Relaxed structures from a DFT study of interstitial C in Si3N4 (P63/m)

They can include metastable forms, forms that only their symmetry keeps from distorting, and reference structures, such as a clean host or a free molecule. Many lattices were held, and may come from another functional. Learned potentials proposed many of the starting structures, and made any amorphous part.

A supercell with the defect (1 C, 48 N and 36 Si atoms, charge +3, net moment 1 μB), relaxed in r2SCAN:
85
Lattice="3.8027 -6.5865 -5.8122 3.8027 6.5865 -5.8122 7.6055 0 5.8122" pbc="T T T"
N 6.219 -2 -9.435
N 9.99 -0.19 -9.443
Si 5.397 -1.566 -7.974
Si 9.923 -1.11 -7.999
N 5.273 0.164 -7.975
N 8.931 1.954 -8.004
Si 7.387 2.719 -7.955
N 10.023 -0.216 -6.553
Si 9.811 1.51 -6.555
Si 7.802 -2.67 -6.523
N 6.219 -1.995 -6.524
Si 5.175 1.132 -6.539
N 6.566 2.185 -6.538
N 11.416 -2.197 -5.171
N 5.116 -4.632 -5.063
Si 3.578 -3.857 -5.11
N 3.807 -2.167 -5.056
N 8.625 -2.173 -5.086
Si 13.01 -1.552 -5.066
Si 5.404 -1.513 -5.085
Si 10.027 -1.167 -5.091
N 5.207 0.203 -5.091
N 12.877 0.177 -5.098
N 8.981 1.933 -5.098
Si 7.385 2.54 -5.086
N 4.81 4.396 -5.087
Si 6.116 5.486 -5.078
N 7.61 4.389 -4.943
Si 5.999 -5.035 -3.634
N 7.586 -4.377 -3.627
N 10.382 -4.385 -3.644
N 2.573 -4.198 -3.622
Si 7.819 -2.656 -3.628
N 6.23 -1.966 -3.637
N 2.408 -0.189 -3.624
N 10.027 -0.219 -3.642
Si 12.765 1.014 -3.623
Si 5.133 1.14 -3.643
Si 9.822 1.496 -3.638
N 6.556 2.145 -3.635
N 11.433 2.108 -3.636
N 3.782 2.194 -3.639
Si 3.994 3.893 -3.632
C 8.189 4.185 -3.641
N 9.562 4.55 -3.641
N 7.613 4.387 -2.338
Si 11.183 -3.901 -2.186
N 8.63 -2.177 -2.176
N 11.405 -2.195 -2.185
Si 5.411 -1.492 -2.209
Si 10.029 -1.159 -2.182
Si 2.444 -1.105 -2.164
N 5.188 0.219 -2.181
N 8.989 1.944 -2.183
Si 7.392 2.54 -2.183
N 4.802 4.405 -2.179
N 3.816 -2.166 -2.094
Si 9.293 5.199 -2.061
N 6.268 -1.944 -0.765
Si 5.153 1.201 -0.758
N 11.414 2.181 -0.754
Si 8.991 -5.395 -0.699
N 7.591 -4.389 -0.711
N 10.368 -4.367 -0.721
Si 7.845 -2.681 -0.721
N 2.388 -0.19 -0.704
N 10.007 -0.201 -0.735
Si 2.177 1.546 -0.718
Si 9.82 1.512 -0.721
N 3.771 2.208 -0.72
N 6.573 2.19 -0.737
Si 11.644 3.878 -0.745
N 10.07 4.61 -0.704
Si 5.488 -1.378 0.598
N 8.661 -2.181 0.735
Si 10.051 -1.107 0.72
N 5.223 0.268 0.708
N 8.975 1.971 0.719
Si 7.397 2.674 0.716
Si 8.551 -3.079 2.179
Si 5.178 1.21 2.176
Si 9.793 1.531 2.184
N 8.67 -2.186 3.629
N 5.243 0.265 3.647
N 8.953 1.964 3.639

A supercell with the defect (1 C, 48 N and 36 Si atoms, charge +3, net moment 1 μB), relaxed in HSE06:
85
Lattice="3.8027 -6.5865 -5.8122 3.8027 6.5865 -5.8122 7.6055 0 5.8122" pbc="T T T"
N 6.218 -2 -9.436
N 9.988 -0.188 -9.444
Si 5.396 -1.568 -7.975
Si 9.921 -1.108 -8
N 5.27 0.162 -7.974
N 8.932 1.957 -8.003
Si 7.386 2.72 -7.954
N 10.021 -0.214 -6.554
Si 9.811 1.513 -6.554
Si 7.803 -2.67 -6.522
N 6.22 -1.995 -6.524
Si 5.174 1.13 -6.538
N 6.567 2.183 -6.538
N 11.416 -2.197 -5.175
N 5.117 -4.628 -5.063
Si 3.577 -3.856 -5.112
N 3.808 -2.167 -5.054
N 8.627 -2.173 -5.085
Si 13.011 -1.554 -5.068
Si 5.406 -1.514 -5.085
Si 10.028 -1.165 -5.092
N 5.207 0.203 -5.09
N 12.875 0.175 -5.098
N 8.982 1.937 -5.097
Si 7.385 2.542 -5.085
N 4.809 4.398 -5.086
Si 6.115 5.487 -5.078
N 7.607 4.389 -4.938
Si 5.999 -5.032 -3.633
N 7.586 -4.376 -3.626
N 10.383 -4.387 -3.646
N 2.573 -4.2 -3.621
Si 7.821 -2.657 -3.627
N 6.232 -1.967 -3.638
N 2.409 -0.188 -3.625
N 10.028 -0.217 -3.643
Si 12.763 1.01 -3.622
Si 5.132 1.139 -3.643
Si 9.824 1.499 -3.638
N 6.555 2.145 -3.636
N 11.438 2.107 -3.635
N 3.782 2.194 -3.639
Si 3.994 3.892 -3.631
C 8.181 4.189 -3.642
N 9.544 4.553 -3.641
N 7.609 4.387 -2.344
Si 11.183 -3.901 -2.187
N 8.631 -2.177 -2.174
N 11.405 -2.196 -2.186
Si 5.413 -1.493 -2.21
Si 10.03 -1.158 -2.183
Si 2.448 -1.104 -2.164
N 5.189 0.218 -2.18
N 8.99 1.946 -2.183
Si 7.392 2.542 -2.186
N 4.8 4.406 -2.179
N 3.819 -2.166 -2.092
Si 9.284 5.198 -2.059
N 6.268 -1.945 -0.764
Si 5.154 1.201 -0.758
N 11.414 2.181 -0.754
Si 8.989 -5.395 -0.698
N 7.591 -4.389 -0.709
N 10.368 -4.37 -0.721
Si 7.848 -2.682 -0.719
N 2.388 -0.188 -0.705
N 10.008 -0.2 -0.736
Si 2.178 1.549 -0.718
Si 9.821 1.514 -0.721
N 3.771 2.209 -0.719
N 6.574 2.19 -0.739
Si 11.646 3.878 -0.746
N 10.069 4.61 -0.707
Si 5.48 -1.379 0.595
N 8.668 -2.185 0.737
Si 10.054 -1.106 0.72
N 5.224 0.269 0.707
N 8.976 1.972 0.72
Si 7.396 2.675 0.715
Si 8.565 -3.085 2.18
Si 5.178 1.209 2.176
Si 9.794 1.533 2.185
N 8.678 -2.19 3.632
N 5.241 0.265 3.647
N 8.954 1.966 3.64

A supercell with the defect (1 C, 48 N and 36 Si atoms, charge +3, net moment 1 μB), relaxed in PBEsol:
85
Lattice="3.8027 -6.5865 -5.8122 3.8027 6.5865 -5.8122 7.6055 0 5.8122" pbc="T T T"
N 6.231 -2.011 -9.431
N 10.007 -0.177 -9.442
Si 5.405 -1.58 -7.973
Si 9.94 -1.099 -7.997
N 5.272 0.152 -7.974
N 8.918 1.956 -8.005
Si 7.369 2.718 -7.956
N 10.035 -0.201 -6.55
Si 9.803 1.524 -6.558
Si 7.82 -2.672 -6.522
N 6.227 -2.011 -6.523
Si 5.164 1.119 -6.539
N 6.547 2.188 -6.539
N 11.417 -2.196 -5.177
N 5.103 -4.629 -5.062
Si 3.56 -3.858 -5.108
N 3.802 -2.168 -5.051
N 8.64 -2.167 -5.085
Si 13.017 -1.568 -5.061
Si 5.407 -1.53 -5.085
Si 10.039 -1.152 -5.09
N 5.205 0.189 -5.091
N 12.875 0.164 -5.098
N 8.968 1.942 -5.101
Si 7.368 2.549 -5.084
N 4.83 4.399 -5.085
Si 6.135 5.497 -5.079
N 7.615 4.39 -4.941
Si 5.994 -5.023 -3.634
N 7.587 -4.378 -3.627
N 10.368 -4.386 -3.644
N 2.557 -4.199 -3.622
Si 7.836 -2.66 -3.63
N 6.237 -1.985 -3.64
N 2.415 -0.172 -3.625
N 10.039 -0.202 -3.642
Si 12.746 1.006 -3.622
Si 5.121 1.126 -3.643
Si 9.81 1.514 -3.639
N 11.425 2.118 -3.638
N 3.781 2.195 -3.639
N 6.535 2.15 -3.635
Si 4.015 3.892 -3.63
C 8.189 4.177 -3.641
N 9.568 4.518 -3.64
N 7.618 4.388 -2.34
Si 11.166 -3.897 -2.185
N 8.645 -2.172 -2.179
N 11.406 -2.194 -2.187
Si 5.413 -1.51 -2.213
Si 2.452 -1.091 -2.165
Si 10.04 -1.144 -2.183
N 5.185 0.203 -2.181
N 8.978 1.954 -2.182
Si 7.376 2.548 -2.185
N 4.819 4.408 -2.177
N 3.812 -2.168 -2.088
Si 9.302 5.179 -2.054
N 6.277 -1.964 -0.775
Si 5.145 1.186 -0.758
N 11.413 2.182 -0.756
Si 8.979 -5.41 -0.699
N 7.59 -4.389 -0.713
N 10.349 -4.366 -0.721
Si 7.864 -2.684 -0.725
N 2.398 -0.174 -0.706
N 10.015 -0.186 -0.736
Si 9.814 1.529 -0.721
Si 2.17 1.563 -0.717
N 3.771 2.208 -0.717
N 6.557 2.191 -0.736
Si 11.665 3.877 -0.742
N 10.082 4.594 -0.694
Si 5.497 -1.399 0.592
N 8.66 -2.162 0.735
Si 10.057 -1.093 0.72
N 5.224 0.252 0.709
N 8.965 1.983 0.719
Si 7.38 2.677 0.716
Si 8.556 -3.07 2.178
Si 5.17 1.194 2.176
Si 9.786 1.549 2.185
N 8.67 -2.167 3.628
N 5.244 0.249 3.645
N 8.941 1.974 3.64

A supercell with the defect (1 C, 48 N and 36 Si atoms, charge +3, net moment 1 μB), relaxed in RPBE:
85
Lattice="3.8027 -6.5865 -5.8122 3.8027 6.5865 -5.8122 7.6055 0 5.8122" pbc="T T T"
N 6.232 -2.006 -9.433
N 10.001 -0.18 -9.443
Si 5.406 -1.576 -7.974
Si 9.937 -1.101 -7.998
N 5.282 0.156 -7.975
N 8.915 1.949 -8.006
Si 7.37 2.718 -7.957
N 10.034 -0.205 -6.551
Si 9.802 1.519 -6.559
Si 7.817 -2.671 -6.522
N 6.227 -2.006 -6.523
Si 5.168 1.121 -6.539
N 6.55 2.189 -6.538
N 11.418 -2.195 -5.176
N 5.1 -4.635 -5.062
Si 3.561 -3.858 -5.109
N 3.801 -2.167 -5.052
N 8.635 -2.164 -5.085
Si 13.017 -1.563 -5.062
Si 5.406 -1.527 -5.085
Si 10.036 -1.155 -5.09
N 5.21 0.191 -5.091
N 12.884 0.168 -5.098
N 8.966 1.93 -5.102
Si 7.371 2.546 -5.084
N 4.828 4.399 -5.085
Si 6.131 5.496 -5.079
N 7.619 4.392 -4.947
Si 5.992 -5.026 -3.635
N 7.585 -4.378 -3.627
N 10.371 -4.385 -3.644
N 2.559 -4.198 -3.622
Si 7.832 -2.658 -3.629
N 6.235 -1.98 -3.639
N 2.41 -0.175 -3.624
N 10.035 -0.207 -3.642
Si 12.749 1.01 -3.623
Si 5.123 1.128 -3.643
Si 9.808 1.506 -3.64
N 6.539 2.147 -3.635
N 11.422 2.116 -3.638
N 3.78 2.195 -3.638
Si 4.013 3.893 -3.63
C 8.198 4.173 -3.641
N 9.586 4.519 -3.64
N 7.622 4.389 -2.334
Si 11.169 -3.897 -2.185
N 8.64 -2.17 -2.178
N 11.407 -2.193 -2.187
Si 5.412 -1.506 -2.212
Si 2.446 -1.093 -2.165
Si 10.037 -1.147 -2.182
N 5.19 0.206 -2.181
N 8.977 1.943 -2.182
Si 7.38 2.545 -2.185
N 4.816 4.409 -2.177
N 3.811 -2.167 -2.089
Si 9.308 5.184 -2.058
N 6.276 -1.96 -0.774
Si 5.148 1.189 -0.758
N 11.413 2.181 -0.756
Si 8.982 -5.407 -0.699
N 7.588 -4.39 -0.714
N 10.351 -4.365 -0.721
Si 7.859 -2.683 -0.725
N 2.393 -0.177 -0.706
N 10.01 -0.19 -0.736
Si 9.814 1.524 -0.72
Si 2.169 1.559 -0.717
N 3.77 2.207 -0.716
N 6.56 2.191 -0.736
Si 11.661 3.877 -0.742
N 10.082 4.598 -0.695
Si 5.503 -1.393 0.595
N 8.646 -2.154 0.738
Si 10.051 -1.096 0.722
N 5.231 0.256 0.71
N 8.964 1.976 0.719
Si 7.383 2.677 0.716
Si 8.548 -3.069 2.178
Si 5.173 1.198 2.176
Si 9.785 1.545 2.185
N 8.657 -2.159 3.625
N 5.251 0.252 3.644
N 8.94 1.967 3.641
